Relaxed structures from a DFT study of a regular As-As bond near the interface of Al2O3 on As-terminated In0.5Ga0.5As(001)

They can include metastable forms and reference structures, such as a clean host or a free molecule. Learned potentials proposed many of the starting structures, and made any amorphous part.

A reaction's end (Al58As56Ga24H5In24O81, charge +1), relaxed in r2SCAN:
248
Lattice="11.849 0 0 0 11.7451 0 -0.5169 -0.4714 31.2563" pbc="T T T"
As 0.927 0.733 0.217
As 7.935 2.058 0.249
As 4.129 4.705 0.209
As 8.112 7.74 0.256
As 10.646 4.834 0.408
H 5.239 5.728 0.402
As 0.67 6.5 0.509
As 3.464 9.348 0.631
As 9.596 9.699 0.645
In 11.799 2.749 1.565
In 5.785 8.717 1.561
Ga 2.643 11.463 1.602
In 5.712 2.937 1.696
Ga 8.515 -0.001 1.759
Ga 2.621 5.709 1.915
Ga 8.999 5.939 1.862
In 11.685 8.61 1.895
As 4.096 1.299 3.02
As 10.08 1.384 3.117
As 7.382 4.415 3.118
As 4.179 7.19 3.192
As 7.246 10.167 3.22
As 1.41 4.108 3.306
As 1.392 10.133 3.31
As 10.128 7.282 3.522
Ga 8.686 2.831 4.582
In 5.649 11.664 4.647
Ga 2.842 2.72 4.684
In 5.711 5.717 4.699
Ga 2.803 8.64 4.684
In 11.584 11.619 4.676
In 11.714 5.641 4.782
Ga 8.647 8.75 4.776
As 1.416 1.293 6.141
As 7.317 1.363 6.088
As 4.163 4.203 6.174
As 10.016 4.23 6.17
As 1.448 7.184 6.176
As 7.281 7.227 6.175
As 4.121 10.155 6.156
As 10.033 10.182 6.213
Ga 8.664 -0.083 7.607
In 11.671 2.779 7.605
Ga 2.789 5.701 7.607
Ga 8.667 5.753 7.61
In 11.661 8.658 7.621
Ga 2.755 11.589 7.635
In 5.76 2.773 7.653
In 5.713 8.705 7.653
As 4.136 1.311 9.116
As 10.054 1.336 9.079
As 1.403 4.271 9.082
As 7.322 4.293 9.11
As 4.124 7.179 9.077
As 10.036 7.208 9.097
As 1.402 10.127 9.112
As 7.328 10.188 9.098
Ga 2.773 2.814 10.542
Ga 8.718 2.825 10.524
In 11.618 5.707 10.549
Ga 2.762 8.619 10.544
In 5.747 -0.128 10.61
In 11.647 -0.129 10.55
In 5.695 5.741 10.58
Ga 8.687 8.715 10.559
As 1.379 1.385 12
As 7.362 1.412 12.029
As 1.358 7.173 12.017
As 7.295 7.235 12.016
As 4.169 10.053 12
As 10.067 4.215 12.061
As 4.114 4.262 12.079
As 10.072 10.17 12.055
Ga 2.785 -0.153 13.305
Ga 8.65 5.725 13.401
Ga 8.759 -0.01 13.48
Ga 2.658 5.688 13.504
In -0.189 8.663 13.51
In -0.167 2.799 13.6
In 5.793 2.856 13.55
In 5.743 8.653 13.596
As 4.129 1.262 14.784
As 1.414 10.27 14.839
As 9.973 7.141 14.878
As 7.414 10.274 14.898
As 3.99 7.155 14.975
As 10.126 1.348 15.147
As 7.316 4.434 15.063
As 1.388 4.249 15.158
In 5.641 -0.162 16.342
Ga 8.812 8.796 16.301
Ga 2.781 8.864 16.318
Ga 2.772 2.512 16.417
Ga 8.709 2.942 16.451
In 11.523 5.783 16.485
In -0.101 -0.211 16.633
In 5.47 5.679 16.561
As 0.72 7.976 17.549
As 6.566 7.958 17.491
H 8.422 0.343 17.741
As 2.116 0.582 17.803
As 7.321 1.391 17.757
As 4.552 3.492 17.781
As 10.624 9.481 17.949
As 4.682 9.683 17.924
As 9.996 4.493 18.24
H 1.053 7.696 19
H 6.981 9.665 18.968
Al 2.985 3.991 19.432
O 9.636 -0.198 19.75
O 1.396 4.719 19.737
O 6.892 5.805 19.811
Al -0.158 3.776 19.866
Al 6.957 7.677 19.866
O 0.02 1.995 19.962
Al 8.661 5.633 19.984
O 7.07 9.601 19.956
Al 1.601 1.088 20.1
Al 7.457 1.765 20.177
O 4.367 0.441 20.349
O 8.76 7.431 20.4
Al 10.439 1.091 20.512
O 9.129 2.339 20.524
Al 8.38 10.747 20.543
Al 5.456 10.886 20.485
O 3.82 5.187 20.554
O 2.714 2.57 20.663
O 6.103 2.812 20.712
O 7.035 0.126 20.829
Al 4.47 2.059 20.762
Al 5.483 5.711 20.88
Al 2.126 5.872 21.039
O 5.516 7.504 21.053
O 1.134 -0.09 21.285
O 2.649 7.547 21.385
O 11.143 3.893 21.587
O 8.741 4.942 21.628
O 0.382 6.425 21.59
Al 9.844 8.233 21.647
O -0.325 8.922 21.839
O 9.078 9.858 21.877
O 4.781 10.031 21.942
Al 9.343 3.312 22.037
Al 4.179 8.309 21.978
O 10.506 0.76 22.282
O 6.245 5.13 22.41
Al 1.083 7.886 22.378
Al 0.649 10.432 22.372
O 4.411 2.709 22.494
Al 6.19 3.328 22.477
O 1.982 4.801 22.499
O 7.8 2.53 22.64
Al 0.179 5.02 22.628
Al 2.706 3.237 22.758
Al 7.929 5.899 22.936
O 9.3 7.163 22.981
O 1.932 9.42 23.017
O 1.237 2.449 23.311
Al 9.729 10.808 23.25
Al 11.418 1.85 23.355
Al 4.811 10.986 23.543
O 5.893 0.758 23.709
O 10.108 3.011 23.688
O 4.13 7.722 23.68
O 11.409 10.735 23.823
O 8.466 0.017 23.995
Al 7.472 1.482 24.028
O 3.542 0.517 24.091
O 1.247 7.311 24.069
O 7.104 7.081 24.206
O 6.132 3.142 24.316
O 11.445 5.189 24.315
O 6.143 10.015 24.344
Al 4.636 1.942 24.433
O 8.313 4.857 24.398
Al 2.592 8.576 24.546
O 9.065 9.442 24.514
O 3.23 3.304 24.615
Al 8.823 7.716 24.621
Al 5.407 7.178 24.768
O 3.78 9.97 24.811
Al 9.967 4.306 24.92
O -0.018 1.394 25.021
Al 7.716 10.447 24.958
Al 6.688 4.608 25.13
Al 1.53 2.394 25.215
O 5.133 5.475 25.257
Al 0.83 6.097 25.309
Al -0.124 -0.29 25.41
Al 3.031 -0.299 25.651
O 7.897 1.646 25.817
Al 3.613 4.617 25.811
O 2.489 5.902 25.921
O 1.37 10.732 25.918
O 9.586 6.96 25.95
Al 5.321 9.84 25.97
O 0.98 3.687 26.238
O 2.471 1.299 26.268
O 4.949 1.957 26.253
O 5.331 8.083 26.295
O 2.259 8.435 26.306
O 10.316 0.028 26.479
O 9.859 3.449 26.458
Al 9.528 1.658 26.615
O 7.113 10.233 26.585
Al 6.557 2.307 26.785
O 6.82 4.072 26.77
O 0.312 6.714 26.888
O 4.419 11.099 26.858
Al 10.598 7.541 27.244
O 11.157 9.242 27.25
Al 1.154 9.548 27.331
O 3.523 3.849 27.445
Al 3.502 2.028 27.535
Al 2.155 6.975 27.468
Al 1.105 3.652 27.977
Al 5.213 7.608 28.035
Al 10.632 10.809 27.991
O 3.844 6.514 28.235
Al 9.697 3.696 28.322
Al 7.699 9.999 28.253
O 9.384 1.919 28.383
O 6.904 2.006 28.446
Al 6.76 4.836 28.363
O 6.598 6.574 28.415
O 8.428 8.447 28.352
O 0.475 11.124 28.357
O 1.858 2.123 28.605
O 1.782 8.435 28.648
Al 4.755 11.202 28.631
O 11.359 4.092 28.691
O 1.688 5.288 28.694
O 9.054 11.099 28.717
O 8.47 4.905 28.768
O 10.358 6.744 28.832
O 4.708 9.147 28.766
O 4.46 1.324 28.89
Al 3.623 4.883 28.977
O 6.551 11.153 29
Al 8.453 6.849 29.097
Al 8.002 0.785 29.222
O 5.425 4.085 29.223
O 2.979 11.026 29.168
Al 1.558 0.45 29.343
Al -0.078 5.718 29.366
Al 3.066 9.264 29.578
Al 5.666 2.34 29.714
H 9.511 9.433 30.475

A reaction's end (Al58As56Ga24H5In24O81, charge +1), relaxed in r2SCAN:
248
Lattice="11.849 0 0 0 11.7451 0 -0.5169 -0.4714 31.2563" pbc="T T T"
As 0.926 0.728 0.226
As 7.944 2.066 0.247
As 4.13 4.701 0.206
As 8.118 7.749 0.258
As 10.649 4.829 0.402
H 5.24 5.723 0.399
As 0.67 6.498 0.501
As 3.476 9.356 0.649
As 9.609 9.703 0.641
In 11.804 2.75 1.567
In 5.795 8.721 1.568
Ga 2.649 11.467 1.613
In 5.72 2.933 1.696
Ga 8.527 0 1.756
Ga 2.622 5.708 1.909
Ga 9.006 5.935 1.857
In 11.695 8.606 1.892
As 4.106 1.296 3.019
As 10.088 1.382 3.115
As 7.391 4.413 3.112
As 4.188 7.183 3.184
As 7.261 10.168 3.217
As 1.419 4.106 3.301
As 1.399 10.128 3.31
As 10.137 7.278 3.514
Ga 8.694 2.827 4.578
In 5.66 11.658 4.646
Ga 2.851 2.716 4.678
In 5.719 5.71 4.693
Ga 2.814 8.632 4.678
In 11.591 11.614 4.672
In 11.722 5.638 4.777
Ga 8.658 8.744 4.77
As 1.429 1.284 6.129
As 7.33 1.355 6.081
As 4.134 10.142 6.147
As 4.175 4.193 6.164
As 10.028 4.222 6.161
As 1.461 7.175 6.168
As 7.293 7.219 6.161
As 10.046 10.172 6.204
Ga 8.678 -0.095 7.598
In 5.772 2.763 7.645
In 11.684 2.768 7.592
Ga 2.802 5.689 7.597
Ga 8.679 5.746 7.596
In 11.675 8.65 7.613
In 5.728 8.691 7.644
Ga 2.767 11.576 7.622
As 4.15 1.293 9.097
As 10.072 1.32 9.064
As 1.419 4.254 9.066
As 7.335 4.287 9.092
As 4.142 7.161 9.064
As 10.051 7.195 9.081
As 1.417 10.115 9.1
As 7.346 10.171 9.084
In 11.663 -0.143 10.544
Ga 2.784 2.788 10.524
Ga 8.734 2.816 10.496
In 11.636 5.693 10.53
Ga 2.781 8.604 10.526
Ga 8.704 8.698 10.546
In 5.762 -0.145 10.59
In 5.705 5.72 10.574
As 1.397 1.366 11.994
As 7.377 1.404 11.991
As 10.088 4.194 12.032
As 1.386 7.149 11.99
As 7.313 7.213 11.999
As 4.187 10.037 11.978
As 10.088 10.151 12.042
As 4.127 4.222 12.06
Ga 2.807 -0.176 13.295
Ga 8.77 -0.009 13.444
Ga 8.668 5.693 13.374
In 5.801 2.813 13.537
Ga 2.676 5.653 13.479
In -0.154 8.642 13.48
In -0.154 2.788 13.588
In 5.758 8.631 13.573
As 4.153 1.221 14.793
As 10.007 7.11 14.831
As 1.454 10.228 14.815
As 4.017 7.103 14.932
As 7.411 10.292 14.851
As 7.335 4.39 15.031
As 10.137 1.331 15.125
As 1.394 4.233 15.152
Ga 8.866 8.822 16.182
Ga 2.845 8.82 16.286
In 5.641 -0.214 16.387
Ga 2.793 2.502 16.403
Ga 8.69 2.888 16.438
In 5.515 5.652 16.529
In 11.519 5.767 16.489
In -0.065 -0.224 16.579
As 6.655 7.95 17.329
As 0.736 7.968 17.509
H 8.437 0.3 17.751
As 2.136 0.56 17.781
As 7.331 1.338 17.78
As 4.566 3.494 17.774
As 4.72 9.531 17.886
As 10.635 9.486 17.872
As 9.951 4.48 18.245
H 1.039 7.703 18.972
Al 2.988 3.967 19.425
Al 7.364 7.943 19.582
O 1.367 4.664 19.746
O 9.626 -0.243 19.756
Al -0.198 3.732 19.861
O -0.004 1.951 19.957
Al 8.694 5.701 20.005
O 6.926 6.187 19.983
Al 1.583 1.065 20.064
H 4.762 7.988 20.117
Al 7.452 1.732 20.206
O 7.012 9.558 20.212
O 4.571 0.369 20.278
O 9.036 7.495 20.258
Al 10.406 1.056 20.515
O 9.119 2.32 20.548
O 3.784 5.211 20.524
O 2.742 2.505 20.602
Al 8.37 10.679 20.556
Al 5.637 10.807 20.625
Al 4.493 1.981 20.737
O 6.102 2.808 20.706
Al 5.407 5.877 20.872
O 7.134 0.139 20.968
Al 2.052 5.838 21.017
O 5.002 7.646 21.008
O 1.211 -0.109 21.292
O 2.459 7.519 21.373
O 11.12 3.826 21.597
O 8.714 4.96 21.62
Al 9.924 8.244 21.645
O 0.26 6.361 21.654
O -0.258 8.928 21.853
O 9.182 9.859 21.885
Al 9.315 3.321 22.035
O 4.696 10.099 22.029
Al 3.756 8.533 22.144
O 10.527 0.737 22.293
O 6.181 5.208 22.362
Al 1.001 7.804 22.419
Al 0.727 10.41 22.368
O 4.389 2.689 22.474
Al 6.147 3.38 22.45
O 1.966 4.797 22.495
O 7.767 2.59 22.657
Al 0.154 4.934 22.659
Al 2.71 3.243 22.779
Al 7.885 5.926 22.919
O 9.25 7.191 22.942
O 2.082 9.365 22.948
Al 9.778 10.84 23.236
O 1.216 2.487 23.314
Al 11.405 1.865 23.35
Al 4.807 11.028 23.593
O 5.894 0.787 23.748
O 10.081 3.013 23.699
O 4.03 7.72 23.738
O -0.375 10.707 23.818
O 8.492 0.035 23.99
Al 7.485 1.49 24.009
O 3.536 0.542 24.13
O 1.156 7.401 24.146
O 7.065 7.109 24.19
O 6.071 3.211 24.292
O 11.426 5.18 24.338
Al 4.636 1.975 24.447
O 8.278 4.888 24.387
O 6.142 10.045 24.366
O 9.079 9.458 24.52
O 3.215 3.322 24.621
Al 8.803 7.737 24.6
Al 2.571 8.576 24.644
Al 5.369 7.21 24.77
Al 9.926 4.321 24.924
O 3.769 9.983 24.853
O -0.012 1.385 25.006
Al 7.732 10.468 24.955
Al 6.654 4.64 25.135
Al 1.519 2.397 25.229
O 5.1 5.512 25.279
Al 0.769 6.125 25.347
Al -0.113 -0.297 25.411
Al 3.033 -0.282 25.69
O 7.887 1.673 25.801
Al 3.581 4.644 25.82
O 2.437 5.916 25.926
O 9.581 6.977 25.924
O 1.377 10.719 25.931
Al 5.34 9.865 25.995
O 2.457 1.308 26.297
O 4.94 1.987 26.263
O 0.964 3.679 26.257
O 5.33 8.107 26.306
O 2.257 8.437 26.383
O 10.318 0.044 26.472
O 9.838 3.466 26.462
Al 9.518 1.672 26.609
O 7.131 10.256 26.588
Al 6.553 2.324 26.784
O 6.81 4.089 26.767
O 0.27 6.732 26.932
O 4.435 11.125 26.879
Al 10.542 7.574 27.261
O 11.146 9.263 27.268
Al 1.141 9.558 27.381
O 3.505 3.867 27.452
Al 2.122 6.967 27.519
Al 3.499 2.046 27.553
Al 1.096 3.66 27.993
Al 5.196 7.62 28.041
Al 10.63 10.836 27.993
O 3.832 6.52 28.243
Al 9.685 3.703 28.33
O 8.448 8.444 28.32
Al 7.71 10.001 28.253
O 9.379 1.923 28.378
O 6.899 2.006 28.441
Al 6.75 4.853 28.36
O 6.586 6.59 28.422
O 0.474 11.144 28.362
O 1.859 2.14 28.632
O 11.348 4.104 28.694
O 1.675 5.309 28.695
O 1.753 8.439 28.703
O 9.054 11.106 28.722
Al 4.755 11.209 28.652
O 8.455 4.91 28.772
O 10.328 6.752 28.845
O 4.695 9.156 28.777
O 4.458 1.333 28.905
Al 3.623 4.889 28.988
O 6.554 11.146 29.009
Al 8.439 6.858 29.11
Al 7.996 0.788 29.224
O 5.422 4.091 29.219
O 2.972 11.032 29.175
Al 1.558 0.464 29.361
Al -0.099 5.736 29.359
Al 3.057 9.272 29.601
Al 5.67 2.349 29.719
H 9.525 9.435 30.471

A reaction's end (Al58As56Ga24H5In24O81, charge +1), relaxed in HSE06:
248
Lattice="11.849 0 0 0 11.7451 0 -0.5169 -0.4714 31.2563" pbc="T T T"
As 0.928 0.733 0.218
As 7.945 2.065 0.245
As 4.148 4.717 0.206
As 8.119 7.749 0.267
As 10.661 4.837 0.4
H 5.253 5.746 0.393
As 0.669 6.504 0.503
As 3.459 9.336 0.634
As 9.597 9.696 0.651
In 11.812 2.757 1.56
In 5.789 8.731 1.555
Ga 2.656 11.469 1.595
In 5.715 2.943 1.687
Ga 8.523 0.005 1.756
Ga 2.629 5.722 1.903
Ga 9.008 5.938 1.857
In 11.693 8.615 1.886
As 4.11 1.307 3.016
As 10.093 1.393 3.11
As 7.386 4.416 3.108
As 4.193 7.2 3.182
As 7.248 10.176 3.213
As 1.414 4.122 3.297
As 1.396 10.139 3.3
As 10.142 7.287 3.512
Ga 8.695 2.838 4.578
In 5.659 11.672 4.645
Ga 2.848 2.73 4.677
In 5.721 5.725 4.689
Ga 2.81 8.648 4.677
In 11.594 11.626 4.667
In 11.723 5.652 4.777
Ga 8.655 8.756 4.768
As 1.419 1.303 6.134
As 7.322 1.371 6.085
As 4.176 4.214 6.166
As 10.03 4.24 6.166
As 1.451 7.194 6.173
As 7.285 7.234 6.167
As 4.131 10.164 6.151
As 10.046 10.191 6.205
Ga 8.673 -0.076 7.603
In 5.768 2.784 7.647
In 11.679 2.788 7.601
Ga 2.797 5.711 7.603
Ga 8.677 5.762 7.606
In 5.722 8.713 7.645
In 11.669 8.669 7.617
Ga 2.763 11.6 7.632
As 4.148 1.323 9.112
As 10.066 1.345 9.077
As 1.406 4.28 9.079
As 7.325 4.303 9.107
As 4.136 7.19 9.074
As 10.048 7.219 9.095
As 1.404 10.138 9.11
As 7.332 10.195 9.094
Ga 2.78 2.825 10.542
Ga 8.723 2.833 10.523
In 11.626 5.718 10.547
Ga 2.768 8.63 10.542
In 5.754 -0.118 10.604
In 11.654 -0.119 10.551
In 5.701 5.751 10.577
Ga 8.694 8.724 10.558
As 1.381 1.396 12.001
As 7.362 1.419 12.029
As 1.361 7.184 12.017
As 7.295 7.245 12.016
As 4.18 10.066 11.998
As 10.076 4.227 12.058
As 4.125 4.274 12.08
As 10.081 10.18 12.057
Ga 2.794 -0.141 13.305
Ga 8.652 5.732 13.401
Ga 8.761 -0.003 13.483
Ga 2.664 5.702 13.507
In -0.183 8.672 13.511
In -0.164 2.811 13.598
In 5.796 2.862 13.551
In 5.746 8.662 13.594
As 4.134 1.275 14.792
As 1.419 10.278 14.838
As 9.98 7.15 14.878
As 7.406 10.281 14.903
As 3.999 7.172 14.981
As 10.133 1.361 15.146
As 7.313 4.442 15.065
As 1.383 4.264 15.158
In 5.642 -0.149 16.349
Ga 8.817 8.808 16.295
Ga 2.78 8.875 16.326
Ga 2.767 2.53 16.419
Ga 8.714 2.955 16.455
In 11.523 5.796 16.489
In -0.091 -0.195 16.62
In 5.467 5.685 16.56
As 0.707 7.995 17.541
As 6.559 7.964 17.493
H 8.433 0.349 17.735
As 2.126 0.582 17.797
As 7.329 1.393 17.754
As 4.56 3.496 17.78
As 10.629 9.505 17.932
As 4.703 9.684 17.925
As 10.006 4.493 18.244
H 1.035 7.712 18.99
H 6.98 9.66 18.984
Al 2.991 3.978 19.442
O 1.403 4.706 19.746
O 9.621 -0.196 19.759
O 6.895 5.802 19.818
Al -0.152 3.765 19.875
Al 6.956 7.668 19.871
O 0.017 1.984 19.964
Al 8.663 5.629 19.993
O 7.075 9.586 19.965
Al 1.596 1.071 20.101
Al 7.453 1.752 20.177
O 4.349 0.424 20.359
O 8.761 7.425 20.404
Al 10.433 1.087 20.52
O 9.122 2.336 20.528
Al 8.372 10.743 20.548
Al 5.44 10.872 20.481
O 3.823 5.176 20.562
O 2.717 2.557 20.672
O 6.096 2.79 20.72
O 7.019 0.113 20.817
Al 4.467 2.037 20.778
Al 5.485 5.702 20.884
Al 2.13 5.857 21.051
O 5.514 7.492 21.058
O 1.111 -0.108 21.278
O 2.649 7.534 21.39
O 11.148 3.88 21.593
O 8.745 4.934 21.633
O 0.391 6.405 21.599
Al 9.829 8.229 21.657
O -0.337 8.9 21.846
O 9.078 9.859 21.879
O 4.775 10.021 21.945
Al 9.342 3.301 22.041
Al 4.177 8.297 21.983
O 10.501 0.763 22.286
O 6.248 5.114 22.411
Al 1.081 7.871 22.379
Al 0.629 10.416 22.369
O 4.411 2.695 22.504
Al 6.19 3.312 22.481
O 1.988 4.788 22.507
O 7.799 2.518 22.645
Al 0.188 5.002 22.637
Al 2.709 3.225 22.761
Al 7.927 5.882 22.941
O 9.272 7.162 22.984
O 1.915 9.409 23.014
O 1.238 2.447 23.311
Al 9.715 10.795 23.264
Al 11.42 1.849 23.35
Al 4.804 10.977 23.548
O 5.89 0.75 23.719
O 10.11 3.006 23.689
O 4.124 7.718 23.684
O 11.395 10.727 23.824
O 8.454 0.008 24.004
Al 7.466 1.477 24.036
O 3.545 0.507 24.096
O 1.246 7.302 24.069
O 7.09 7.049 24.227
O 6.134 3.133 24.32
O -0.402 5.18 24.322
O 6.127 10.006 24.35
Al 4.634 1.932 24.44
O 8.316 4.847 24.402
Al 2.58 8.571 24.543
O 9.04 9.432 24.51
O 3.228 3.293 24.616
Al 8.803 7.706 24.626
Al 5.39 7.165 24.776
O 3.768 9.962 24.812
Al 9.968 4.293 24.919
O -0.009 1.385 25.008
Al 7.697 10.441 24.959
Al 6.68 4.612 25.122
Al 1.534 2.384 25.213
O 5.115 5.462 25.254
Al 0.824 6.101 25.313
Al -0.124 -0.292 25.407
Al 3.028 -0.306 25.653
O 7.894 1.644 25.82
Al 3.596 4.605 25.814
O 2.478 5.895 25.927
O 1.365 10.728 25.92
O 9.585 6.973 25.951
Al 5.309 9.827 25.973
O 0.989 3.671 26.24
O 2.473 1.29 26.267
O 4.945 1.957 26.255
O 5.319 8.072 26.299
O 2.24 8.429 26.299
O 10.325 0.04 26.482
O 9.857 3.442 26.459
Al 9.519 1.658 26.622
O 7.1 10.219 26.584
Al 6.553 2.316 26.776
O 6.814 4.079 26.764
O 0.306 6.712 26.895
O 4.413 11.089 26.856
Al 10.593 7.542 27.247
O 11.151 9.243 27.254
Al 1.146 9.543 27.33
O 3.516 3.842 27.448
Al 3.498 2.022 27.535
Al 2.15 6.976 27.466
Al 1.108 3.645 27.977
Al 5.205 7.601 28.041
Al 10.633 10.812 27.988
O 3.834 6.509 28.238
Al 7.694 9.997 28.25
Al 9.693 3.695 28.324
O 9.377 1.921 28.385
O 6.901 2.004 28.434
Al 6.756 4.835 28.36
O 6.588 6.57 28.424
O 8.417 8.447 28.363
O 0.475 11.115 28.361
O 1.86 2.114 28.604
O 1.787 8.437 28.641
Al 4.754 11.199 28.626
O 11.358 4.086 28.683
O 1.684 5.276 28.699
O 9.049 11.099 28.703
O 8.463 4.904 28.765
O 10.35 6.739 28.829
O 4.707 9.143 28.767
O 4.46 1.318 28.886
Al 3.614 4.877 28.974
O 6.549 11.152 28.995
Al 8.446 6.849 29.102
Al 7.994 0.782 29.213
O 5.424 4.078 29.218
O 2.985 11.023 29.173
Al 1.56 0.443 29.344
Al -0.085 5.711 29.359
Al 3.067 9.263 29.578
Al 5.667 2.335 29.701
H 9.493 9.442 30.478
